Relaxed structures: P42/mnm TiO2(100) on Pnma GeSe(100)

4 cells of TiO2(100) on 3 of GeSe(100), with [010] along [001]; the film is strained by −0.4% and −4.0% in the plane and +2.5% along its normal. The learned potential PET-MAD placed the film on the substrate, for up to three pairs of terminations. DFT then relaxed up to 6 Å on each side of the interface, with the rest of the substrate held and the rest of the film rigid, and the same atoms of each slab alone.

The strained slab of P42/mnm TiO2(100) alone (64 O and 32 Ti atoms), relaxed in r2SCAN+rVV10:
96
Lattice="0 4.5711 0 -11.3563 0 0 0 0 32" pbc="T T F"
O -9.657 1.197 6.816
O -6.818 1.198 6.816
O -3.979 1.197 6.816
O -1.14 1.197 6.816
Ti -11.077 1.721 7.829
Ti -8.238 1.721 7.829
Ti -5.399 1.721 7.828
Ti -2.56 1.721 7.829
O -9.657 2.928 8.586
O -6.818 2.928 8.587
O -3.979 2.928 8.586
O -1.14 2.928 8.587
O -11.077 0.544 9.256
O -8.238 0.544 9.255
O -5.399 0.544 9.255
O -2.559 0.544 9.256
Ti -9.659 4.05 10.091
Ti -6.82 4.048 10.092
Ti -3.981 4.05 10.09
Ti -1.142 4.048 10.092
O -11.077 3.169 10.989
O -8.238 3.17 10.989
O -5.399 3.17 10.989
O -2.56 3.17 10.989
O -9.657 0.884 11.577
O -6.818 0.884 11.577
O -3.979 0.884 11.577
O -1.14 0.884 11.577
Ti -11.077 1.785 12.472
Ti -8.238 1.785 12.472
Ti -5.399 1.785 12.472
Ti -2.559 1.785 12.472
O -9.658 2.711 13.372
O -6.818 2.711 13.372
O -3.979 2.711 13.372
O -1.14 2.711 13.372
O -11.077 0.427 13.926
O -8.238 0.427 13.926
O -5.398 0.427 13.926
O -2.559 0.427 13.926
Ti -9.657 4.07 14.823
Ti -6.818 4.07 14.823
Ti -3.979 4.07 14.823
Ti -1.14 4.07 14.823
O -11.077 3.144 15.723
O -8.238 3.144 15.723
O -5.399 3.144 15.723
O -2.559 3.144 15.723
O -9.657 0.859 16.276
O -6.818 0.859 16.276
O -3.979 0.859 16.276
O -1.14 0.859 16.276
Ti -11.077 1.785 17.175
Ti -8.238 1.785 17.175
Ti -5.399 1.785 17.175
Ti -2.559 1.785 17.175
O -9.658 2.711 18.075
O -6.818 2.711 18.075
O -3.979 2.711 18.075
O -1.14 2.711 18.075
O -11.077 0.427 18.629
O -8.238 0.427 18.629
O -5.398 0.427 18.629
O -2.559 0.427 18.629
Ti -9.657 4.07 19.527
Ti -6.818 4.07 19.527
Ti -3.979 4.07 19.527
Ti -1.14 4.07 19.527
O -11.076 3.182 20.427
O -8.238 3.182 20.427
O -5.398 3.182 20.427
O -2.559 3.182 20.427
O -9.657 0.897 21.007
O -6.818 0.897 21.007
O -3.979 0.897 21.007
O -1.14 0.897 21.007
Ti -11.083 1.761 21.907
Ti -8.244 1.761 21.907
Ti -5.404 1.761 21.907
Ti -2.565 1.761 21.907
O -9.657 2.825 22.753
O -6.818 2.825 22.753
O -3.979 2.825 22.753
O -1.14 2.825 22.753
O -11.076 0.647 23.414
O -8.236 0.647 23.414
O -5.397 0.647 23.414
O -2.558 0.647 23.414
Ti -9.66 4.008 24.166
Ti -6.821 4.008 24.166
Ti -3.981 4.008 24.166
Ti -1.142 4.008 24.166
O -11.078 3.489 25.183
O -8.239 3.489 25.183
O -5.4 3.489 25.183
O -2.561 3.489 25.183
